Relaxed structures from a DFT study of interstitial Cl in amorphous In-Ga-Zn oxide (In:Ga:Zn = 2:1:2)

They can include metastable forms and reference structures, such as a clean host or a free molecule. Learned potentials proposed many of the starting structures, and made any amorphous part.

A periodic cell (ClGa14In28O91Zn28, charge -1), relaxed in r2SCAN:
162
Lattice="12.7405 0 0 0 12.7405 0 0 0 12.7405" pbc="T T T"
Ga 3.252 1.437 0.341
O 6.03 7.332 0.308
Ga 8.071 11.695 0.313
O 2.199 12.604 0.409
O 1.33 9.619 0.556
In 1.67 4.801 0.691
O 11.882 12.003 0.675
O 12.609 3.667 0.826
In 11.051 5.379 0.79
Zn 4.265 7.774 1.011
O 3.089 3.217 1.082
O 0.365 6.473 1.075
O 9.751 7.204 1.085
Ga 8.333 2.549 1.163
O 7.839 0.539 1.3
O 10.129 1.895 1.3
In 4.885 4.336 1.382
O 3.437 6.002 1.409
In 7.727 6.485 1.396
O 9.38 10.9 1.4
O 9.003 4.418 1.656
In 5.855 0.643 1.89
O 6.474 2.757 1.858
In 0.2 10.697 1.985
In 10.172 0.046 2.239
O 3.793 1.022 2.245
O 7.642 8.502 2.245
In 9.659 8.977 2.249
O 6.35 5.426 2.519
O 11.787 8.948 2.487
O 4.462 8.624 2.732
In 12.569 3.417 2.922
O 11.375 5.203 2.888
Zn 12.711 7.076 2.893
O 5.339 11.598 2.989
Zn 3.325 12.043 2.99
O 1.682 4.391 3.115
O 0.896 1.643 3.186
O 1.885 10.79 3.303
In 2.785 2.501 3.41
Ga 9.753 4.158 3.396
In 6.229 9.474 3.387
O 11.618 11.724 3.372
Ga 6.625 3.839 3.475
In 3.046 5.919 3.486
O 4.551 3.712 3.605
Zn 2.831 9.087 3.555
O 1.746 7.511 3.682
O 8.265 3.022 3.827
O 8.988 0.106 3.997
O 10.944 2.75 4.031
Zn 12.666 0.354 4.118
O 9.608 9.198 4.397
Zn 11.568 9.267 4.522
O 9.437 5.506 4.715
Zn 8.996 11.074 4.664
O 12.166 7.31 4.77
O 7.045 10.699 4.919
O 3.364 12.524 4.927
O 6.064 1.406 5.09
O 6.572 8.022 5.109
In 5.426 12.13 5.197
In 8.194 1.462 5.315
O 6.51 4.364 5.293
O 3.774 6.041 5.35
Ga 11.039 6.085 5.471
O 2.791 2.566 5.631
Zn 1.113 7.93 5.65
In 1.962 11.121 5.602
In 4.839 3 5.731
O 2.84 9.185 5.665
O 0.158 9.854 5.753
Zn 11.148 2.86 5.915
In 8.553 7.982 5.881
O 0.396 12.658 5.882
In 5.753 6.245 5.954
Zn 8.332 4.568 6.052
O 11.864 4.699 6.294
O 10.019 11.374 6.338
O 9.249 2.881 6.551
Zn 6.212 9.437 6.569
O 10.296 7.273 6.692
O 4.931 10.785 6.721
In 1.671 1.313 6.901
Zn 2.845 5.319 6.862
O 7.695 6.222 6.975
O 7.568 0.055 7.091
In 11.917 11.165 7.11
O 12.462 2.34 7.231
O 4.652 4.44 7.279
Ga 3.279 8.465 7.309
O 1.942 7.167 7.358
O 5.022 7.682 7.442
O 8.018 9.453 7.396
Ga 8.592 11.268 7.451
O 2.177 11.907 7.614
Ga 12.716 4.216 7.866
O 6.905 2.694 8.036
O 4.683 0.679 8.212
O 1.759 4.518 8.17
Ga 6.479 0.903 8.369
Zn 8.826 2.938 8.484
In 11.158 7.701 8.468
O 11.972 9.524 8.507
In 4.013 11.377 8.489
Ga 5.652 3.873 8.694
O 12.109 12.31 8.793
O 12.243 6.012 8.884
Zn 8.183 6.158 8.872
O 3.254 9.431 8.861
O 1.714 1.481 9.019
Ga 5.237 6.988 9.136
In 11.723 1.516 9.187
O 9.096 11.245 9.203
Zn 1.26 12.295 9.308
O 9.662 1.482 9.413
O 6.325 5.442 9.364
In 1.563 6.225 9.498
O 9.338 7.639 9.528
O 12.238 3.527 9.566
O 9.146 4.553 9.556
Zn 8.393 9.422 9.607
Cl 6.196 10.512 9.567
Zn 3.558 1.328 9.798
O 3.626 6.607 9.916
O 4.829 2.935 10.011
Ga 8.791 0.054 10.16
O 6.989 0.604 10.154
Zn 12.724 9.798 10.203
O 6.317 7.779 10.345
Zn 11.295 5.02 10.382
Zn 3.166 8.449 10.536
Zn 1.091 2.849 10.637
O 1.203 8.061 10.622
O 3.801 12.039 10.578
O 1.027 11.248 10.886
Zn 3.59 4.053 11.134
O 1.785 4.798 11.247
O 12.421 1.487 11.289
Zn 5.593 12.393 11.305
O 2.738 2.159 11.425
Ga 8.772 4.274 11.38
Zn 6.249 6.079 11.48
Zn 6.015 2.587 11.604
O 8.364 9.34 11.643
O 11.403 6.529 11.676
In 9.653 7.712 11.687
O 11.345 9.285 11.674
O 9.321 12.253 11.81
O 10.497 4.021 11.935
O 8.191 5.938 11.957
In 6.274 9.145 11.963
O 7.856 2.867 12.08
O 5.262 4.491 12.097
O 4.029 9.157 12.149
In 2.708 10.847 12.125
Zn 0.456 0.004 12.203
Zn 10.673 10.943 12.311
In 0.178 8.035 12.469
O 5.11 1.124 12.606
Zn 11.355 2.373 12.618
O 6.372 11.16 12.671

A periodic cell (ClGa14In28O91Zn28, charge -1), relaxed in HSE06:
162
Lattice="12.7405 0 0 0 12.7405 0 0 0 12.7405" pbc="T T T"
Ga 3.251 1.436 0.334
O 6.031 7.361 0.317
Ga 8.063 11.693 0.322
O 2.211 12.599 0.389
O 1.308 9.623 0.537
In 1.668 4.807 0.691
O 11.889 11.974 0.662
O 12.611 3.677 0.833
In 11.047 5.38 0.791
Zn 4.267 7.786 1.028
O 3.09 3.232 1.062
O 0.381 6.481 1.063
O 9.729 7.205 1.091
Ga 8.341 2.541 1.159
O 7.824 0.528 1.304
O 10.121 1.858 1.291
In 4.875 4.337 1.397
O 3.439 6.005 1.438
In 7.712 6.509 1.394
O 9.369 10.891 1.411
O 9.017 4.39 1.666
In 5.843 0.659 1.879
O 6.49 2.748 1.868
In 0.192 10.685 1.979
In 10.159 0.032 2.246
O 3.78 1.035 2.233
O 7.646 8.497 2.276
In 9.654 8.972 2.259
O 6.362 5.413 2.495
O 11.774 8.95 2.495
O 4.465 8.676 2.729
In 12.574 3.431 2.917
O 11.386 5.219 2.868
Zn 12.704 7.076 2.891
O 5.349 11.629 2.975
Zn 3.327 12.04 2.972
O 1.688 4.383 3.12
O 0.894 1.666 3.192
O 1.873 10.791 3.287
O 11.627 11.746 3.345
In 2.781 2.498 3.409
Ga 9.761 4.166 3.398
In 6.234 9.485 3.384
Ga 6.63 3.842 3.469
In 3.019 5.917 3.496
O 4.558 3.684 3.591
Zn 2.827 9.093 3.566
O 1.745 7.513 3.686
O 8.263 3.051 3.876
O 9.006 0.122 4.016
O 10.96 2.791 4.035
Zn 12.685 0.352 4.112
O 9.602 9.2 4.399
Zn 11.562 9.248 4.531
O 9.458 5.51 4.715
Zn 8.991 11.083 4.679
O 12.171 7.303 4.779
O 7.033 10.714 4.895
O 3.369 12.492 4.904
O 6.064 1.405 5.136
O 6.58 8.036 5.114
In 5.417 12.138 5.177
In 8.187 1.465 5.324
O 6.485 4.388 5.281
O 3.795 6.006 5.332
Ga 11.039 6.095 5.491
O 2.803 2.524 5.619
In 1.964 11.126 5.602
In 4.832 3.012 5.711
Zn 1.115 7.941 5.651
O 2.842 9.201 5.67
O 0.158 9.864 5.752
Zn 11.131 2.885 5.928
In 5.761 6.265 5.937
In 8.554 7.994 5.89
O 0.412 12.656 5.878
Zn 8.32 4.562 6.015
O 11.847 4.714 6.329
O 10.031 11.361 6.345
O 9.238 2.879 6.559
Zn 6.223 9.462 6.556
O 10.298 7.298 6.692
O 4.952 10.812 6.719
In 1.66 1.315 6.9
Zn 2.866 5.341 6.886
O 7.7 6.227 6.958
O 7.603 0.064 7.105
In 11.922 11.158 7.108
O 12.464 2.346 7.232
O 4.64 4.403 7.28
O 1.95 7.17 7.342
Ga 3.28 8.468 7.307
O 5.01 7.663 7.431
O 8.025 9.468 7.379
Ga 8.61 11.274 7.462
O 2.2 11.913 7.601
Ga 12.718 4.213 7.875
O 6.913 2.689 8.065
O 4.702 0.668 8.23
O 1.748 4.54 8.177
Ga 6.492 0.897 8.37
Zn 8.832 2.922 8.499
In 11.15 7.702 8.472
O 11.963 9.519 8.506
In 4.026 11.379 8.481
Ga 5.651 3.863 8.693
O 3.27 9.437 8.849
O 12.127 12.326 8.76
O 12.238 6.028 8.906
Zn 8.183 6.142 8.859
O 1.723 1.482 9.005
Ga 5.222 6.969 9.121
In 11.732 1.515 9.189
O 9.112 11.24 9.207
O 6.317 5.441 9.346
Zn 1.27 12.292 9.287
O 9.68 1.468 9.423
In 1.551 6.216 9.515
O 9.338 7.631 9.528
O 12.233 3.525 9.565
O 9.142 4.548 9.573
Zn 8.412 9.426 9.618
Cl 6.208 10.492 9.551
Zn 3.567 1.331 9.79
O 3.605 6.606 9.888
O 4.838 2.942 10.023
O 7.002 0.579 10.147
Ga 8.799 0.045 10.165
Zn 12.723 9.783 10.204
Zn 11.278 5.016 10.381
O 6.257 7.766 10.357
Zn 3.167 8.444 10.522
Zn 1.091 2.842 10.638
O 1.2 8.049 10.626
O 3.806 12.023 10.568
O 1.033 11.242 10.866
Zn 3.59 4.036 11.154
O 12.423 1.484 11.288
O 1.787 4.797 11.26
Zn 5.596 12.385 11.297
O 2.741 2.153 11.42
Ga 8.769 4.28 11.396
Zn 6.234 6.089 11.492
Zn 6.009 2.599 11.624
O 8.351 9.302 11.638
O 11.386 6.523 11.697
In 9.647 7.699 11.69
O 11.342 9.267 11.672
O 9.307 12.225 11.811
O 10.491 4.025 11.949
In 6.258 9.147 11.942
O 8.177 5.937 11.97
O 7.855 2.87 12.086
O 5.256 4.5 12.12
O 4.012 9.167 12.141
In 2.698 10.846 12.111
Zn 0.454 12.727 12.194
Zn 10.665 10.925 12.321
In 0.176 8.031 12.463
O 5.108 1.121 12.605
Zn 11.357 2.378 12.624
O 6.38 11.142 12.651
